Relaxed point defects in Al4GeO8 (C2/m)

Each is one defect in a periodic cell, named by the atoms that it adds and removes. Nearby atoms may have rearranged, and its site needn't be the most stable one. Unless it was free, the lattice is the bulk crystal's, which may come from another functional.

One interstitial Cu atom (Al32CuGe8O64, charge +2, atomic moments summing to 1 μB), loosely relaxed in r2SCAN:
105
Lattice="5.1891 -5.822 -7.5284 -5.1891 -5.822 7.5284 -6.5399 -5.822 -7.5229" pbc="T T T"
Al -0.234 -10.184 -12.333
O -2.082 -10.189 -11.59
O -0.045 -8.733 -11.04
Al -1.868 -11.636 -10.272
Al -1.884 -8.732 -10.288
O -3.688 -11.632 -9.837
O -3.687 -8.725 -9.83
Al 1.161 -8.674 -9.804
Al -4.623 -13.094 -9.676
Al -4.628 -10.181 -9.658
O -1.459 -10.168 -9.2
O -1.411 -7.303 -9.189
O -5.441 -15.999 -8.106
O -5.435 -13.094 -8.109
O -5.465 -10.182 -8.089
O 0.55 -8.755 -8.106
O -5.421 -7.258 -8.105
Ge -0.768 -10.22 -7.512
Ge -6.493 -8.686 -7.524
Ge -0.71 -7.232 -7.493
O -1.844 -11.647 -6.932
O -1.798 -8.723 -6.949
O -1.827 -5.811 -6.928
O -5.795 -14.542 -5.873
O 0.128 -10.177 -5.889
O 0.11 -7.279 -5.856
O -5.79 -5.826 -5.858
O -5.85 -11.601 -5.85
O -5.8 -8.735 -5.838
Al -2.64 -11.641 -5.357
O 2.305 -8.767 -5.385
Al -2.634 -8.724 -5.379
Al 3.268 -7.26 -5.371
Al -2.639 -5.811 -5.36
Al 3.226 -4.365 -5.379
O -3.592 -13.091 -5.193
O -3.575 -10.18 -5.206
O -3.574 -7.273 -5.199
O 2.301 -5.831 -5.183
O -3.574 -4.355 -5.144
Al -5.426 -13.082 -4.8
Al 0.427 -8.729 -4.759
Al -5.393 -7.269 -4.764
Al 0.478 -5.816 -4.768
Al -5.378 -10.173 -4.749
O -1.388 -11.626 -4.071
O -1.395 -8.727 -4.077
O -7.259 -7.282 -4.05
O -7.265 -13.088 -4.049
O -7.22 -10.171 -3.999
O -1.406 -5.805 -4.046
O -5.188 -11.638 -3.459
O 0.695 -10.172 -3.476
O 0.684 -7.277 -3.468
O -5.194 -5.801 -3.458
O -5.182 -8.717 -3.447
O 0.671 -4.355 -3.435
Al -1.154 -4.353 -2.754
Al -7.026 -11.644 -2.709
Al -1.198 -10.181 -2.745
Al -7.028 -8.721 -2.705
Al -1.202 -7.266 -2.745
O -8.878 -8.729 -2.365
O -3.031 -13.083 -2.342
O -8.86 -11.636 -2.315
O -3.02 -10.173 -2.336
O -3.025 -7.252 -2.33
Al -9.811 -13.086 -2.151
Al -3.963 -11.618 -2.138
Al -9.815 -10.184 -2.136
Al -3.951 -8.717 -2.134
Al -3.992 -5.822 -2.142
O -3.031 -4.315 -2.134
O -0.819 -11.636 -1.672
O -0.82 -8.722 -1.68
O -6.662 -7.258 -1.651
O -0.836 -5.804 -1.657
O -6.657 -10.184 -1.636
O -0.859 -2.906 -1.621
O -4.748 -11.638 -0.556
O -4.748 -8.719 -0.56
O -4.756 -5.803 -0.552
Ge -0.03 -11.62 -0.009
Ge -5.872 -10.171 0.027
Ge -0.041 -8.734 -0.013
Ge -5.882 -7.283 0.023
Ge -0.014 -5.852 -0.022
Cu -2.949 -3.621 0.007
O -1.164 -10.186 0.576
O -7.011 -8.726 0.598
O -1.165 -7.267 0.572
O -1.267 -4.328 0.595
O -1.154 -1.458 0.569
O -5.094 -10.183 1.696
O -5.097 -7.269 1.689
Al -7.826 -8.721 2.156
Al -1.951 -7.286 2.153
Al -1.888 -4.409 2.289
O -2.894 -8.731 2.353
O -2.885 -5.822 2.357
Al -4.716 -8.724 2.762
Al -4.726 -5.818 2.76
O -6.607 -8.733 3.492
O -4.525 -7.28 4.088
Al -6.378 -7.265 4.784

One interstitial Cu atom (Al80CuGe20O160, charge +1), relaxed in r2SCAN:
261
Lattice="0 -14.5549 0 -1.3508 0 -15.0514 11.0536 -7.2774 -7.5312" pbc="T T T"
Al 7.759 -20.377 -20.443
Al 7.761 -17.461 -20.44
Al 7.781 -14.554 -20.433
Al 7.781 -11.644 -20.432
Al 7.77 -8.734 -20.437
O 6.824 -16.001 -20.254
O 6.827 -18.918 -20.249
O 6.838 -13.1 -20.249
O 6.833 -10.192 -20.248
O 6.828 -7.281 -20.25
O 8.995 -20.379 -19.136
O 8.997 -17.462 -19.129
O 9.01 -14.557 -19.124
O 9.01 -11.645 -19.124
O 9.005 -8.734 -19.129
O 5.207 -17.463 -18.513
O 5.221 -14.559 -18.508
O 5.222 -11.642 -18.502
O 5.212 -8.732 -18.509
O 5.207 -5.821 -18.513
Al 9.192 -18.924 -17.827
Al 3.349 -17.468 -17.795
Al 9.22 -16.015 -17.809
Al 3.363 -14.56 -17.772
Al 9.219 -13.102 -17.805
Al 3.365 -11.64 -17.768
Al 9.216 -10.189 -17.807
Al 3.354 -8.729 -17.79
Al 9.205 -7.28 -17.82
Al 3.349 -5.821 -17.797
O 7.38 -18.921 -17.389
O 7.394 -16.02 -17.383
O 7.39 -13.103 -17.388
O 7.389 -10.185 -17.388
O 7.384 -7.274 -17.39
Al 6.436 -17.467 -17.205
Al 6.456 -14.561 -17.198
Al 6.458 -11.644 -17.195
Al 6.447 -8.731 -17.202
Al 6.437 -5.822 -17.206
O 9.593 -20.37 -16.74
O 9.628 -17.489 -16.733
O 3.725 -16.015 -16.713
O 9.593 -14.563 -16.726
O 3.732 -13.101 -16.703
O 9.589 -11.644 -16.726
O 3.727 -10.184 -16.71
O 9.594 -8.727 -16.73
O 3.722 -7.276 -16.718
O 3.722 -4.366 -16.72
O 5.644 -17.468 -15.632
O 5.651 -14.56 -15.63
O -0.237 -13.099 -15.638
O 5.653 -11.642 -15.628
O -0.235 -10.189 -15.642
O 5.647 -8.73 -15.631
O -0.227 -7.278 -15.639
O 5.643 -5.821 -15.633
O -0.226 -4.366 -15.638
O -0.231 -1.454 -15.641
Ge 10.338 -20.406 -15.063
Ge 4.516 -7.276 -15.05
Ge 4.513 -4.367 -15.052
Ge 4.521 -16.014 -15.046
Ge 4.53 -13.101 -15.043
Ge 4.525 -10.185 -15.046
O 9.278 -18.921 -14.484
O 9.257 -16.016 -14.474
O 3.398 -14.555 -14.465
O 9.253 -13.103 -14.476
O 3.4 -11.644 -14.469
O 9.253 -10.189 -14.476
O 3.394 -8.734 -14.466
O 9.245 -7.284 -14.474
O 3.389 -5.822 -14.469
O 3.39 -2.91 -14.468
O 5.314 -16.011 -13.38
O -0.563 -14.56 -13.397
O 5.317 -13.1 -13.375
O -0.567 -11.643 -13.404
O 5.314 -10.188 -13.378
O -0.562 -8.729 -13.393
O 5.312 -7.277 -13.384
O -0.559 -5.822 -13.387
O 5.309 -4.366 -13.384
O -0.559 -2.913 -13.389
Al 8.449 -18.92 -12.914
Al 8.448 -16.01 -12.905
Al 2.584 -14.554 -12.905
Al 8.453 -13.1 -12.905
Al 2.588 -11.644 -12.912
Al 8.452 -10.19 -12.907
Al 2.585 -8.734 -12.902
Al 8.441 -7.281 -12.901
Al 2.584 -5.822 -12.902
Al 2.584 -2.911 -12.902
O 7.512 -17.467 -12.724
O 1.644 -16.008 -12.716
O 7.513 -14.554 -12.713
O 1.642 -13.097 -12.719
O 7.514 -11.645 -12.712
O 1.642 -10.192 -12.719
O 7.509 -8.738 -12.714
O 1.645 -7.279 -12.715
O 7.512 -5.82 -12.728
O 1.645 -4.367 -12.715
Al 5.676 -17.468 -12.306
Al 5.682 -14.559 -12.305
Al -0.202 -13.104 -12.339
Al 5.685 -11.642 -12.305
Al -0.199 -10.183 -12.335
Al 5.677 -8.73 -12.305
Al -0.186 -7.275 -12.311
Al 5.676 -5.82 -12.308
Al -0.186 -4.367 -12.31
Al -0.191 -1.459 -12.317
O 9.69 -18.923 -11.615
O 3.818 -17.462 -11.594
O 9.69 -16.017 -11.608
O 3.819 -14.552 -11.593
O 9.687 -13.101 -11.6
O 3.816 -11.645 -11.591
O 9.686 -10.187 -11.602
O 3.82 -8.735 -11.594
O 9.69 -7.271 -11.612
O 3.82 -5.822 -11.595
O 5.877 -16.004 -10.978
O 0.004 -14.55 -11.003
O 5.878 -13.097 -10.972
O -0.016 -11.646 -11.033
O 5.877 -10.195 -10.975
O 0.015 -8.739 -10.993
O 5.881 -7.279 -10.985
O 0.018 -5.824 -10.986
O 5.88 -4.364 -10.987
O 0.016 -2.909 -10.989
Al 9.882 -20.379 -10.281
Al 9.885 -17.462 -10.282
Al 4.017 -16.011 -10.276
Al 9.891 -14.553 -10.281
Al 4.033 -13.099 -10.296
Al 9.892 -11.645 -10.279
Al 4.024 -10.184 -10.278
Al 9.89 -8.735 -10.282
Al 4.024 -7.276 -10.275
Al 4.023 -4.366 -10.276
O 8.055 -17.466 -9.874
O 2.184 -16.009 -9.87
O 8.056 -14.554 -9.862
O 2.173 -13.097 -9.897
O 8.056 -11.646 -9.859
O 2.182 -10.186 -9.889
O 8.058 -8.728 -9.873
O 2.192 -7.276 -9.866
O 8.053 -5.821 -9.875
O 2.193 -4.366 -9.867
Al 1.221 -11.628 -9.793
Al 7.114 -18.92 -9.682
Al 7.12 -16.011 -9.682
Al 1.23 -14.565 -9.706
Al 7.118 -13.1 -9.672
Al 7.126 -10.185 -9.685
Al 1.248 -8.725 -9.688
Al 7.115 -7.276 -9.68
Al 1.253 -5.82 -9.682
Al 1.25 -2.914 -9.685
O 10.25 -18.921 -9.212
O 4.39 -17.461 -9.194
O 10.253 -16.009 -9.207
O 4.362 -14.541 -9.181
O 10.258 -13.1 -9.202
O 4.365 -11.649 -9.172
O 10.255 -10.189 -9.203
O 4.387 -8.736 -9.19
O 10.253 -7.278 -9.209
O 4.395 -5.821 -9.195
O 6.315 -18.917 -8.111
O 6.312 -16.005 -8.113
O 0.454 -14.549 -8.118
O 6.29 -13.1 -8.102
O 0.524 -11.683 -8.138
O 6.323 -10.182 -8.113
O 0.462 -8.737 -8.109
O 6.314 -7.277 -8.11
O 0.456 -5.823 -8.11
O 0.455 -2.914 -8.111
Ge 11.038 -18.92 -7.544
Ge 5.183 -17.472 -7.528
Ge 11.047 -16.007 -7.54
Ge 5.188 -14.577 -7.534
Cu 2.254 -12.4 -7.532
Ge 5.228 -11.614 -7.524
Ge -0.672 -10.167 -7.52
Ge 11.051 -10.19 -7.537
Ge 5.185 -8.718 -7.526
Ge -0.669 -7.271 -7.528
Ge 11.042 -7.281 -7.541
Ge 5.187 -5.818 -7.528
Ge -0.673 -4.37 -7.528
Ge -0.671 -1.47 -7.53
O 9.915 -20.378 -6.959
O 9.917 -17.462 -6.956
O 9.924 -14.553 -6.954
O 9.925 -11.645 -6.953
O 9.92 -8.735 -6.956
O 4.053 -16.007 -6.946
O 3.99 -13.064 -6.916
O 4.061 -10.193 -6.938
O 4.059 -7.275 -6.945
O 4.058 -4.365 -6.946
O 5.975 -17.458 -5.861
O 5.941 -14.532 -5.854
O 0.15 -13.094 -5.884
O 0.152 -10.202 -5.874
O 5.975 -8.738 -5.857
O 0.124 -7.282 -5.861
O 5.979 -5.821 -5.861
O 0.119 -4.367 -5.86
O 0.127 -1.452 -5.865
O 5.973 -11.651 -5.847
Al 3.267 -16.017 -5.367
Al 3.284 -10.178 -5.351
Al 3.264 -7.274 -5.371
Al 3.261 -4.368 -5.373
Al 3.292 -13.114 -5.26
O 2.332 -14.557 -5.166
O 2.341 -11.645 -5.154
O 2.33 -8.734 -5.185
O 2.321 -5.822 -5.189
O 2.322 -2.912 -5.189
Al 6.349 -16.006 -4.778
Al 0.49 -14.559 -4.778
Al 6.376 -13.097 -4.76
Al 0.482 -11.644 -4.759
Al 6.362 -10.186 -4.768
Al 0.497 -8.732 -4.78
Al 6.352 -7.277 -4.78
Al 0.491 -5.822 -4.78
Al 6.349 -4.364 -4.782
Al 0.491 -2.912 -4.781
O 4.5 -16.004 -4.062
O 4.51 -10.193 -4.053
O 4.498 -7.279 -4.067
O 4.496 -4.365 -4.069
O 4.531 -13.098 -4.023
O 0.698 -13.098 -3.464
O 0.695 -10.191 -3.462
O 0.696 -7.281 -3.461
O 0.694 -4.366 -3.461
O 0.694 -1.453 -3.462
O 2.872 -14.551 -2.336
O 2.873 -11.647 -2.335
O 2.87 -8.735 -2.339
O 2.869 -5.822 -2.34
O 2.869 -2.909 -2.34
Al 1.93 -10.189 -2.151
Al 1.93 -7.278 -2.153
Al 1.929 -4.366 -2.154
Al 1.93 -1.454 -2.154
Al 1.927 -13.099 -2.143
Ge 0 -5.821 -0.004

One interstitial N atom (Al32Ge8NO64, charge -3), loosely relaxed in r2SCAN:
105
Lattice="5.1891 -5.822 -7.5284 -5.1891 -5.822 7.5284 -6.5399 -5.822 -7.5229" pbc="T T T"
Al -0.115 -10.207 -12.324
O -1.912 -10.209 -11.603
O 0.12 -8.732 -11.024
O -3.576 -8.73 -10.382
Al -1.732 -8.731 -10.3
Al -1.772 -11.63 -10.235
O -3.584 -11.586 -9.708
Al 1.334 -8.732 -9.7
Al -4.558 -13.048 -9.602
Al -4.402 -10.027 -9.421
Al -4.403 -7.435 -9.42
O -1.336 -10.175 -9.214
O -1.335 -7.287 -9.215
O -5.425 -16.023 -8.07
O -5.426 -13.084 -8.069
O -5.626 -10.259 -8.118
O -3.855 -8.732 -8.14
O 0.651 -8.731 -8.107
O -5.627 -7.203 -8.118
Ge -6.524 -14.555 -7.491
Ge -0.578 -10.134 -7.459
Ge -0.578 -7.329 -7.458
O -1.704 -11.653 -6.93
O -1.703 -5.81 -6.93
N -1.54 -8.732 -6.784
Al -3.307 -8.732 -6.465
O -5.673 -14.554 -5.859
O -5.783 -11.643 -5.85
O -5.726 -8.731 -5.895
O -5.784 -5.822 -5.85
O 0.355 -10.27 -5.831
O 0.358 -7.192 -5.832
Al -2.544 -11.549 -5.383
O -3.618 -10.174 -5.408
O -3.619 -7.291 -5.408
Al -2.544 -5.917 -5.384
Al 3.217 -7.271 -5.288
Al 3.313 -4.333 -5.28
O -3.472 -13.062 -5.23
O -3.472 -4.403 -5.23
O 2.327 -8.732 -5.031
O 2.395 -5.769 -5.035
Al -5.304 -13.08 -4.795
Al -5.367 -10.2 -4.783
Al 0.401 -8.731 -4.82
Al -5.367 -7.264 -4.783
Al 0.561 -5.791 -4.674
O -7.101 -13.076 -4.076
O -1.326 -11.622 -4.07
O -1.325 -5.84 -4.071
O -7.221 -10.183 -4.02
O -7.221 -7.281 -4.02
O -1.19 -8.731 -3.943
O -5.104 -11.611 -3.477
O -5.168 -8.732 -3.489
O -5.105 -5.852 -3.476
O 0.762 -10.275 -3.357
O 0.762 -7.187 -3.357
O 0.732 -4.338 -3.337
Al -1.129 -10.136 -2.762
Al -1.129 -7.327 -2.763
Al -6.961 -11.655 -2.708
Al -6.998 -8.731 -2.703
Al -1.115 -4.389 -2.726
O -2.97 -13.079 -2.405
O -2.99 -10.173 -2.401
O -2.99 -7.29 -2.401
O -2.969 -4.383 -2.406
O -8.772 -11.698 -2.18
Al -3.887 -11.633 -2.153
O -8.825 -8.731 -2.22
Al -3.92 -8.732 -2.208
Al -3.886 -5.83 -2.153
Al -9.747 -10.236 -2.075
O -0.924 -11.593 -1.628
O -6.572 -10.186 -1.644
O -0.808 -8.731 -1.579
O -6.573 -7.277 -1.644
O -0.924 -5.871 -1.628
O -0.92 -2.909 -1.626
O -4.651 -11.629 -0.571
O -4.658 -8.731 -0.585
O -4.65 -5.836 -0.572
Ge -0.095 -11.619 0.018
Ge -5.766 -10.197 0.045
Ge -5.766 -7.265 0.045
Ge -0.095 -5.841 0.019
Ge -0.112 -2.91 0.01
O -1.134 -10.169 0.646
O -6.907 -8.732 0.602
O -1.131 -7.294 0.646
O -1.22 -4.361 0.658
O -1.219 -1.458 0.657
O -5.003 -10.178 1.733
O -5.003 -7.284 1.733
Al -7.733 -8.733 2.164
O -2.857 -8.731 2.231
Al -1.876 -7.307 2.248
Al -1.972 -4.37 2.241
O -2.795 -5.872 2.492
Al -4.627 -8.731 2.848
Al -4.628 -5.849 2.854
O -6.52 -8.732 3.478
O -4.458 -7.301 4.191
Al -6.305 -7.251 4.801

One interstitial N atom (Al32Ge8NO64, charge -1), loosely relaxed in r2SCAN:
105
Lattice="5.1891 -5.822 -7.5284 -5.1891 -5.822 7.5284 -6.5399 -5.822 -7.5229" pbc="T T T"
Al -0.159 -10.186 -12.306
O -2.007 -10.185 -11.606
O 0.059 -8.731 -11
Al -1.811 -11.639 -10.265
Al -1.805 -8.732 -10.271
O -3.649 -8.732 -9.961
O -3.644 -11.644 -9.848
Al -4.591 -13.097 -9.675
Al 1.304 -8.732 -9.702
Al -4.561 -10.177 -9.649
O -1.424 -10.192 -9.218
O -1.424 -7.271 -9.219
O -5.393 -16.01 -8.105
O -5.392 -13.096 -8.105
O -5.423 -10.19 -8.114
O 0.567 -8.732 -8.127
O -5.421 -7.273 -8.114
Ge -6.52 -14.552 -7.527
Ge -6.529 -11.645 -7.525
Ge -0.618 -10.181 -7.53
Ge -6.52 -8.73 -7.513
Ge -0.618 -7.281 -7.53
O -3.085 -8.733 -7.273
O -1.76 -11.662 -6.925
N -1.69 -8.731 -6.938
O -1.759 -5.8 -6.925
O -5.719 -14.553 -5.865
O -5.73 -11.643 -5.857
O 0.224 -10.203 -5.861
O 0.224 -7.259 -5.86
O -5.73 -5.819 -5.857
O -5.725 -8.732 -5.837
Al -2.573 -11.637 -5.365
Al -2.727 -8.732 -5.446
Al 3.278 -7.276 -5.36
Al -2.573 -5.826 -5.365
Al 3.294 -4.359 -5.369
O -3.516 -13.099 -5.191
O 2.355 -8.732 -5.151
O 2.362 -5.81 -5.163
O -3.516 -4.364 -5.191
O -3.542 -10.236 -5.05
O -3.542 -7.228 -5.051
Al -5.349 -13.098 -4.778
Al -5.363 -10.199 -4.757
Al 0.487 -8.732 -4.788
Al -5.363 -7.265 -4.758
Al 0.527 -5.82 -4.77
O -7.196 -13.101 -4.077
O -1.324 -11.645 -4.073
O -7.211 -10.189 -4.054
O -1.378 -8.732 -4.077
O -7.211 -7.274 -4.054
O -1.324 -5.819 -4.073
O -5.162 -11.651 -3.446
O 0.714 -10.184 -3.447
O -5.167 -8.731 -3.433
O 0.714 -7.279 -3.447
O -5.162 -5.812 -3.446
O 0.725 -4.363 -3.436
Al -1.154 -10.175 -2.767
Al -1.154 -7.288 -2.766
Al -7.001 -11.646 -2.737
Al -7.005 -8.732 -2.725
Al -1.126 -4.371 -2.746
O -2.963 -13.086 -2.371
O -2.962 -4.376 -2.371
O -8.833 -11.641 -2.319
O -2.974 -10.185 -2.308
O -8.838 -8.732 -2.315
O -2.974 -7.278 -2.309
Al -3.913 -11.641 -2.158
Al -3.912 -5.821 -2.159
Al -9.751 -13.109 -2.121
Al -9.781 -10.189 -2.146
Al -3.915 -8.732 -2.145
O -0.785 -11.632 -1.667
O -6.637 -10.189 -1.653
O -0.771 -8.732 -1.67
O -6.638 -7.275 -1.653
O -0.785 -5.83 -1.667
O -0.792 -2.91 -1.658
O -4.704 -11.634 -0.584
O -4.714 -8.731 -0.574
O -4.704 -5.828 -0.585
Ge -11.718 -11.641 0.003
Ge -5.836 -10.187 0.016
Ge -5.835 -7.274 0.015
O -1.109 -10.185 0.582
O -6.958 -8.731 0.599
O -1.111 -7.278 0.582
O -1.112 -4.365 0.596
O -1.113 -1.454 0.597
O -5.023 -10.184 1.679
O -5.024 -7.28 1.679
Al -7.763 -8.732 2.162
Al -1.895 -7.282 2.16
Al -1.912 -4.365 2.167
O -2.839 -8.731 2.323
O -2.827 -5.831 2.365
Al -4.66 -8.732 2.762
Al -4.662 -5.821 2.757
O -6.522 -8.731 3.461
O -4.464 -7.278 4.092
Al -6.315 -7.27 4.782

One interstitial N atom (Al32Ge8NO64, charge +1, atomic moments summing to 1.6 μB), loosely relaxed in r2SCAN:
105
Lattice="5.1891 -5.822 -7.5284 -5.1891 -5.822 7.5284 -6.5399 -5.822 -7.5229" pbc="T T T"
Al -0.196 -10.182 -12.297
O -2.035 -10.193 -11.592
O 0.021 -8.729 -10.974
Al -1.832 -11.645 -10.271
Al -1.83 -8.735 -10.276
O -3.656 -11.645 -9.861
O -3.652 -8.729 -9.861
Al -4.59 -13.103 -9.668
Al -4.589 -10.187 -9.669
Al 1.287 -8.745 -9.71
O -1.449 -10.189 -9.192
O -1.445 -7.268 -9.182
O -5.401 -16.011 -8.116
O -5.393 -13.104 -8.102
O -5.393 -10.183 -8.103
O 0.514 -8.774 -8.117
O -5.399 -7.278 -8.116
Ge -0.564 -7.376 -7.572
Ge -6.52 -14.557 -7.519
Ge -6.514 -11.643 -7.509
Ge -0.677 -10.211 -7.519
Ge -6.52 -8.731 -7.518
Ge -6.519 -5.824 -7.523
O -3.114 -5.815 -7.49
O -1.78 -8.732 -6.954
O -1.808 -11.644 -6.942
N -2.017 -5.824 -6.939
O -5.726 -14.558 -5.853
O 0.111 -10.184 -5.855
O -5.726 -8.73 -5.853
O 0.075 -7.251 -5.864
O -5.714 -5.822 -5.851
O -5.718 -11.645 -5.849
Al -2.596 -11.645 -5.362
Al -2.574 -8.741 -5.371
Al 3.27 -7.278 -5.378
Al 3.271 -4.367 -5.378
O -3.525 -13.104 -5.181
O -3.525 -10.185 -5.181
O 2.316 -8.727 -5.204
O 2.323 -5.822 -5.206
O -3.541 -7.31 -5.122
Al -2.682 -5.823 -5.089
O -3.539 -4.336 -5.124
Al -5.358 -13.104 -4.781
Al -5.358 -10.184 -4.781
Al 0.493 -8.736 -4.766
Al -5.387 -7.286 -4.768
Al 0.516 -5.823 -4.758
O -7.222 -13.105 -4.066
O -1.359 -11.645 -4.062
O -7.222 -10.185 -4.065
O -1.352 -8.725 -4.059
O -7.226 -7.273 -4.064
O -1.322 -5.821 -4.015
O -5.16 -11.644 -3.452
O 0.7 -10.187 -3.464
O 0.717 -7.28 -3.463
O 0.717 -4.365 -3.464
O -5.169 -8.738 -3.445
O -5.148 -5.822 -3.446
Al -7.011 -11.644 -2.78
Al -1.149 -10.193 -2.74
Al -7.019 -8.733 -2.749
Al -1.13 -7.284 -2.709
Al -1.129 -4.36 -2.709
O -8.852 -11.645 -2.4
O -2.985 -13.098 -2.329
O -2.986 -10.19 -2.329
O -8.841 -8.739 -2.332
O -2.971 -7.259 -2.338
O -2.971 -4.384 -2.339
Al -9.793 -13.1 -2.161
Al -3.924 -11.644 -2.155
Al -9.794 -10.191 -2.161
Al -3.902 -8.72 -2.181
Al -3.93 -5.821 -2.118
O -0.782 -11.644 -1.664
O -6.633 -10.198 -1.654
O -0.781 -8.739 -1.659
O -6.637 -7.279 -1.663
O -0.781 -2.905 -1.659
O -0.761 -5.822 -1.65
O -4.742 -11.646 -0.561
O -4.676 -8.692 -0.588
O -4.727 -5.82 -0.558
Ge -5.75 -10.094 -0.045
Ge -5.865 -7.253 0.008
O -1.102 -10.193 0.591
O -6.965 -8.735 0.575
O -1.103 -7.28 0.59
O -1.104 -4.364 0.59
O -1.105 -1.453 0.59
O -5.113 -10.215 1.665
O -5.077 -7.283 1.672
Al -1.925 -7.279 2.148
Al -1.925 -4.364 2.149
Al -7.763 -8.726 2.157
O -2.872 -8.739 2.324
O -2.866 -5.822 2.322
Al -4.695 -8.729 2.763
Al -4.691 -5.823 2.751
O -6.54 -8.743 3.469
O -4.488 -7.279 4.065
Al -6.338 -7.273 4.789

One interstitial N atom (Al32Ge8NO64, charge +3), loosely relaxed in r2SCAN:
105
Lattice="5.1891 -5.822 -7.5284 -5.1891 -5.822 7.5284 -6.5399 -5.822 -7.5229" pbc="T T T"
Al -0.25 -10.162 -12.349
O -2.033 -10.212 -11.57
O 0.042 -8.751 -11.019
Al -1.901 -11.644 -10.26
Al -1.806 -8.736 -10.277
O -3.66 -11.645 -9.816
Al 1.326 -8.777 -9.788
O -3.617 -8.729 -9.821
Al -4.586 -13.113 -9.654
Al -4.584 -10.176 -9.654
O -1.343 -10.224 -9.217
O -1.358 -7.27 -9.163
O 0.622 -8.851 -8.152
O -5.404 -16.027 -8.103
O -5.423 -13.113 -8.112
O -5.419 -10.176 -8.112
O -5.402 -7.262 -8.103
Ge -0.391 -7.445 -7.62
Ge -6.526 -11.643 -7.505
Ge -0.686 -10.224 -7.486
O -2.499 -5.843 -7.318
O -1.829 -11.645 -6.956
O -1.73 -8.702 -7.007
N -3.545 -5.847 -6.87
O -5.746 -14.551 -5.872
O -5.699 -11.645 -5.861
O -5.743 -8.737 -5.872
O 0.081 -7.249 -5.895
O 0.091 -10.172 -5.83
O -5.832 -5.824 -5.831
Al -2.609 -11.645 -5.361
Al -2.535 -8.684 -5.42
Al 3.263 -7.276 -5.376
Al 3.262 -4.37 -5.375
O -3.495 -13.149 -5.22
O -3.495 -10.141 -5.22
O 2.321 -8.729 -5.182
O -3.533 -7.215 -5.235
O 2.313 -5.823 -5.197
O -3.534 -4.429 -5.233
Al -5.333 -13.104 -4.808
Al -5.333 -10.185 -4.808
Al 0.506 -8.739 -4.753
Al -5.443 -7.305 -4.818
Al 0.49 -5.823 -4.781
Al -3.067 -5.819 -4.205
O -1.362 -11.645 -4.066
O -1.354 -8.693 -4.07
O -7.207 -13.104 -4.043
O -7.207 -10.184 -4.042
O -7.223 -7.256 -4.041
O -1.313 -5.822 -4.025
O -5.127 -11.645 -3.478
O -5.145 -8.716 -3.49
O 0.733 -7.282 -3.469
O -4.951 -5.823 -3.537
O 0.734 -4.363 -3.469
O 0.704 -10.181 -3.443
Al -6.973 -11.645 -2.78
Al -1.149 -10.193 -2.754
Al -6.996 -8.732 -2.747
Al -1.055 -7.276 -2.731
Al -1.053 -4.368 -2.73
O -2.999 -7.159 -2.522
O -2.998 -4.488 -2.522
O -2.982 -13.115 -2.357
O -2.982 -10.176 -2.357
O -8.804 -11.644 -2.293
O -8.807 -8.738 -2.292
Al -3.862 -8.692 -2.259
Al -9.778 -13.099 -2.152
Al -3.892 -11.645 -2.191
Al -9.778 -10.191 -2.15
Al -4.018 -5.824 -1.959
O -0.809 -11.646 -1.671
O -0.822 -8.73 -1.663
O -6.532 -7.244 -1.688
O -0.818 -2.914 -1.664
O -6.548 -10.198 -1.634
O -0.782 -5.823 -1.646
O -4.69 -11.646 -0.564
O -4.568 -8.618 -0.623
O -4.687 -5.823 -0.41
Ge -5.581 -10.023 -0.091
Ge -0.045 -11.643 -0.01
Ge -0.016 -8.727 -0.003
Ge -5.875 -7.243 0.043
Ge -0.014 -2.922 -0.002
O -6.918 -8.765 0.523
O -1.138 -10.178 0.578
O -1.119 -7.269 0.597
O -1.121 -4.375 0.598
O -1.135 -1.469 0.578
O -5.107 -10.219 1.633
O -5.097 -7.296 1.698
Al -7.726 -8.785 2.108
Al -1.919 -7.277 2.168
Al -1.92 -4.368 2.169
O -2.868 -8.738 2.346
O -2.866 -5.823 2.366
Al -4.682 -8.729 2.776
Al -4.691 -5.823 2.766
O -6.542 -8.776 3.459
O -4.485 -7.286 4.085
Al -6.339 -7.275 4.774
